Relaxed crystal structures

ZrNiSn (F-43m), relaxed in r2SCAN:
{"group": "F-43m", "cell": {"a": 6.114}, "sites": [["Zr", "4a", 0, 0, 0], ["Ni", "4c", 0.25, 0.25, 0.25], ["Sn", "4b", 0.5, 0.5, 0.5]]}

NaLaSn (F-43m), relaxed in r2SCAN:
{"group": "F-43m", "cell": {"a": 7.527}, "sites": [["La", "4a", 0, 0, 0], ["Sn", "4c", 0.25, 0.25, 0.25], ["Na", "4b", 0.5, 0.5, 0.5]]}

BaSrSn (F-43m), relaxed in r2SCAN:
{"group": "F-43m", "cell": {"a": 8.234}, "sites": [["Ba", "4a", 0, 0, 0], ["Sn", "4c", 0.25, 0.25, 0.25], ["Sr", "4b", 0.5, 0.5, 0.5]]}

YAuSn (F-43m), relaxed in r2SCAN:
{"group": "F-43m", "cell": {"a": 6.697}, "sites": [["Y", "4a", 0, 0, 0], ["Au", "4c", 0.25, 0.25, 0.25], ["Sn", "4b", 0.5, 0.5, 0.5]]}

LaAuSn (F-43m), relaxed in r2SCAN:
{"group": "F-43m", "cell": {"a": 6.968}, "sites": [["La", "4a", 0, 0, 0], ["Au", "4c", 0.25, 0.25, 0.25], ["Sn", "4b", 0.5, 0.5, 0.5]]}

LiLaSn (F-43m), relaxed in r2SCAN:
{"group": "F-43m", "cell": {"a": 6.865}, "sites": [["La", "4a", 0, 0, 0], ["Li", "4c", 0.25, 0.25, 0.25], ["Sn", "4b", 0.5, 0.5, 0.5]]}

AcAuSn (F-43m), relaxed in r2SCAN:
{"group": "F-43m", "cell": {"a": 7.169}, "sites": [["Ac", "4a", 0, 0, 0], ["Au", "4c", 0.25, 0.25, 0.25], ["Sn", "4b", 0.5, 0.5, 0.5]]}

SrCaSn (F-43m), relaxed in r2SCAN:
{"group": "F-43m", "cell": {"a": 7.784}, "sites": [["Ca", "4a", 0, 0, 0], ["Sn", "4c", 0.25, 0.25, 0.25], ["Sr", "4b", 0.5, 0.5, 0.5]]}

CePtSn (F-43m), relaxed in r2SCAN:
{"group": "F-43m", "cell": {"a": 6.694}, "sites": [["Ce", "4a", 0, 0, 0], ["Pt", "4c", 0.25, 0.25, 0.25], ["Sn", "4b", 0.5, 0.5, 0.5]]}

ThPtSn (F-43m), relaxed in r2SCAN:
{"group": "F-43m", "cell": {"a": 6.797}, "sites": [["Th", "4a", 0, 0, 0], ["Pt", "4c", 0.25, 0.25, 0.25], ["Sn", "4b", 0.5, 0.5, 0.5]]}
